Relaxed surfaces of Sr5Nb4O15 (P-3m1)

Miller indices refer to the conventional cell with roughly a = 5.6 Å, c = 11.3 Å. A slab's termination, or an adsorbate's site, needn't be the most stable one. Unless it was free, the lattice is the bulk crystal's, which may come from another functional.

A (0001) slab (4 Nb, 15 O and 5 Sr atoms), relaxed in r2SCAN with the first 6 atoms held:
24
Lattice="5.6662 0 0 -2.8331 4.9071 0 0 0 25.4564" pbc="T T F"
Nb 0 3.271 11.509
Sr 0 0 12.728
O 2.833 0 12.728
O -1.417 2.454 12.728
O 1.417 2.454 12.728
Nb 2.833 1.636 13.947
Sr 0 3.271 8.078
O 1.428 0.825 8.183
O 4.238 0.825 8.183
O 2.833 3.258 8.183
Nb 0 0 8.975
Sr 2.833 1.636 10.112
O 0 1.652 10.456
O -1.402 4.081 10.456
O 1.402 4.081 10.456
O 1.431 0.826 15
O 4.235 0.826 15
O 2.833 3.255 15
Sr 0 3.271 15.344
Nb 0 0 16.482
O 0 1.649 17.274
O -1.405 4.083 17.274
O 1.405 4.083 17.274
Sr 2.833 1.636 17.378

A (01-13) slab (16 Nb, 60 O and 20 Sr atoms), relaxed in r2SCAN with the first 32 atoms held:
96
Lattice="5.6662 0 0 -2.8331 18.6823 0 0 0 27.5652" pbc="T T F"
Nb 2.833 16.409 12.16
O 0 3.867 12.272
Sr 2.833 3.867 12.272
O -1.437 11.161 12.253
O 1.437 11.161 12.253
O -1.397 15.254 12.291
O 1.397 15.254 12.291
Nb 0 10.006 12.384
O 2.833 1.214 13.027
O 1.407 8.465 13.037
O 4.259 8.465 13.037
Sr 0 1.032 13.243
Nb 2.833 7.195 13.325
Sr 0 13.407 13.345
O 2.833 13.067 13.743
O 1.417 5.8 13.783
O 4.25 5.8 13.783
O 2.833 17.215 13.823
Nb 0 4.405 14.24
Sr 0 16.875 14.22
Sr 2.833 10.568 14.322
O 1.426 3.135 14.528
O 4.24 3.135 14.528
O 0 10.386 14.538
Nb 2.833 1.594 15.181
O 1.397 0.439 15.312
O 4.27 0.439 15.312
Sr 0 7.733 15.293
O 2.833 7.733 15.293
O -1.397 15.028 15.275
O 1.397 15.028 15.275
Nb 2.833 13.873 15.405
O 2.71 16.825 7.5
O 2.814 5.187 7.676
O -1.711 13.832 7.832
O 0.592 11.366 8.123
Nb 2.63 15.167 8.2
Sr -0.038 9.006 8.294
O 0.933 14.5 8.318
Sr 2.731 2.842 8.494
O 0.065 2.472 8.592
Nb -0.578 12.547 8.838
O 1.556 7.501 9.133
Sr 5.6 0.005 9.218
O 2.909 0.346 9.212
Nb 2.803 6.092 9.221
O 4.231 7.327 9.232
O 3.751 11.369 9.351
O 4.124 4.486 10.039
O 1.358 4.699 10.02
O 2.945 15.621 9.998
Nb -0.02 3.326 10.265
Sr -0.022 15.806 10.316
O -0.17 13.253 10.529
Sr 2.879 9.259 10.617
O 0.016 9.221 10.697
O 1.62 2.096 10.796
O 4.466 1.819 10.928
Nb 2.849 0.565 11.102
Sr 0.008 6.62 11.227
Sr 2.807 12.981 11.245
O 1.41 17.794 11.36
O -1.46 17.924 11.369
O 2.826 6.606 11.49
O -0.007 4.994 16.075
O -1.46 12.358 16.196
O 1.41 12.489 16.205
Sr 2.841 4.98 16.338
Sr 2.807 17.302 16.32
Nb 0.016 11.035 16.463
O 1.633 9.781 16.637
O -1.213 9.504 16.769
Sr 0.046 2.341 16.948
O 2.849 2.379 16.868
O -0.17 17.03 17.037
Sr -0.022 14.477 17.249
Nb 2.813 8.274 17.3
O 4.191 6.901 17.545
O 1.291 7.114 17.526
O 2.945 14.661 17.567
O 0.918 0.231 18.214
O 1.397 4.273 18.333
Nb -0.03 5.508 18.344
Sr 2.767 11.595 18.347
O 4.389 4.099 18.432
O 0.076 11.254 18.353
Nb -0.578 17.735 18.727
O 2.898 9.128 18.973
Sr -0.102 8.758 19.071
O 0.933 15.783 19.248
Sr 2.795 2.594 19.272
O 3.426 0.234 19.442
Nb 2.63 15.116 19.365
O -1.711 16.451 19.734
O -0.019 6.413 19.889
O 2.71 13.458 20.065

A (10-13) slab (16 Nb, 60 O and 20 Sr atoms), relaxed in r2SCAN with the first 38 atoms held:
96
Lattice="5.6662 0 0 2.8331 18.6823 0 0 0 27.4852" pbc="T T F"
O 2.833 0.215 11.74
O 5.666 14.907 11.967
Nb 5.666 17.089 12.12
Sr 5.666 0.518 12.166
Sr 2.833 10.949 12.232
O 5.666 10.949 12.232
Nb 5.666 12.988 12.186
Sr 2.833 15.073 12.196
Sr 2.833 2.697 12.298
Nb 5.666 4.809 12.344
Sr 2.833 6.825 12.268
Nb 5.666 8.909 12.278
O 5.666 6.991 12.497
O 5.666 3.001 12.724
O 4.23 16.936 13.272
O 7.103 16.936 13.272
O 4.24 12.961 13.488
O 7.092 12.961 13.488
O 1.417 9.016 13.743
O 4.25 9.016 13.743
O 1.407 5.07 13.998
O 4.259 5.07 13.998
O 1.397 1.095 14.213
O 4.27 1.095 14.213
O 2.833 15.03 14.761
O 2.833 11.04 14.989
Nb 2.833 13.222 15.141
Nb 2.833 9.122 15.207
Sr 5.666 11.206 15.217
Sr 5.666 15.334 15.187
Sr 5.666 2.959 15.289
Nb 2.833 5.043 15.3
O 2.833 7.082 15.253
Sr 5.666 7.082 15.253
Sr 2.833 17.513 15.32
Nb 2.833 0.942 15.365
O 2.833 3.124 15.518
O 5.666 17.816 15.745
O 4.699 3.32 7.87
O 4.136 12.919 8.022
O 4.217 8.653 8.119
O 4.292 16.86 8.088
O 6.955 8.941 8.203
Sr 5.411 10.827 8.25
O 6.959 12.713 8.151
O 5.112 0.107 8.464
Nb 5.378 1.985 8.882
Sr 2.691 0.035 9.199
Sr 2.863 4.424 9.236
Nb 2.772 8.74 9.231
Nb 2.775 12.678 9.223
Sr 5.606 14.535 9.173
Nb 2.841 16.796 9.191
O 2.694 14.949 9.335
O 1.486 2.24 9.376
O 2.574 6.829 9.5
Sr 5.653 7.17 9.478
O 3.023 10.792 9.554
O 6.65 16.863 10.205
O 4.321 2.054 10.363
O 3.778 17.259 10.71
O 4.278 13.003 10.759
O 7.18 12.941 10.866
O 4.364 5.023 11.027
O 4.259 8.695 10.952
O 1.445 8.813 11.012
O 1.54 4.772 11.279
O 4.373 13.26 16.206
O 4.278 9.218 16.473
O 1.426 9.336 16.533
O 7.197 13.008 16.458
O 4.347 5.09 16.619
O 1.445 5.028 16.726
O 0.945 0.772 16.775
O 7.154 15.977 17.122
O 3.817 1.168 17.28
O 5.856 7.24 17.931
Sr 2.82 10.861 18.007
O 5.407 11.202 17.985
O 4.319 15.792 18.11
O 5.527 3.083 18.15
Sr 5.697 13.607 18.25
Nb 5.674 1.235 18.294
Sr 2.773 3.496 18.312
Nb 5.608 5.353 18.263
Nb 5.605 9.291 18.254
Sr 5.524 17.996 18.286
Nb 2.545 16.046 18.603
O 7.945 17.924 19.021
Sr 2.578 7.205 19.236
O 4.125 5.319 19.334
O 4.122 9.09 19.282
O 1.459 1.171 19.397
O 7.05 9.378 19.367
O 1.303 5.112 19.463
O 7.532 14.711 19.615

A (01-12) slab (12 Nb, 45 O and 15 Sr atoms), relaxed in r2SCAN with the first 32 atoms held:
72
Lattice="5.6662 0 0 0 15.1206 0 0 0 26.599" pbc="T T F"
O 1.407 7.538 11.235
O 4.259 7.538 11.235
Nb 2.833 6.236 11.264
O 1.417 4.778 11.433
O 4.25 4.778 11.433
O 1.426 2.017 11.631
O 4.24 2.017 11.631
Nb 0 3.319 11.602
O 1.397 14.339 11.86
O 4.27 14.339 11.86
Nb 2.833 0.376 11.963
Sr 0 12.318 12.525
O 2.833 11.906 12.846
Sr 2.833 9.342 12.914
O 0 9.12 13.089
Sr 0 6.37 13.299
O 2.833 6.37 13.299
O 0 3.62 13.51
Sr 2.833 3.398 13.685
O 2.833 0.834 13.753
Sr 0 0.422 14.074
Nb 2.833 12.364 14.636
O 1.397 13.521 14.739
O 4.27 13.521 14.739
Nb 0 9.421 14.997
O 1.426 10.723 14.968
O 4.24 10.723 14.968
O 1.417 7.963 15.166
O 4.25 7.963 15.166
Nb 2.833 6.504 15.335
O 1.407 5.202 15.364
O 4.259 5.202 15.364
O 4.131 14.266 7.234
O 0.626 11.47 7.296
O 2.591 1.878 7.463
Nb 2.661 0.136 7.874
O 1.026 14.409 7.901
Nb 5.155 12.677 8.009
O 3.587 11.709 8.243
Sr 2.027 9.851 8.301
O 0.038 8.563 9.065
O 2.835 5.823 9.394
Sr 5.655 5.988 9.517
Sr 2.82 3.258 9.59
O 5.657 3.344 9.644
O 2.955 0.334 9.742
O 5.467 12.919 9.821
Sr 5.647 0.322 10.046
Sr 2.883 12.429 10.475
O 1.419 10.351 10.747
Nb 5.636 9.137 10.84
O 4.312 10.402 11.068
O 4.312 2.338 15.531
Nb 5.636 3.603 15.759
O 1.419 2.389 15.852
Sr 2.883 0.311 16.124
Sr 5.647 12.418 16.553
O 5.467 14.942 16.778
O 2.955 12.406 16.857
O 5.657 9.396 16.955
Sr 2.82 9.482 17.009
Sr 5.655 6.752 17.082
O 2.835 6.917 17.205
O 0.038 4.177 17.534
Sr 2.027 2.889 18.298
O 3.587 1.031 18.356
Nb 5.155 0.064 18.59
Nb 2.661 12.604 18.725
O 1.026 13.452 18.698
O 2.591 10.862 19.136
O 0.626 1.27 19.303
O 4.131 13.595 19.365
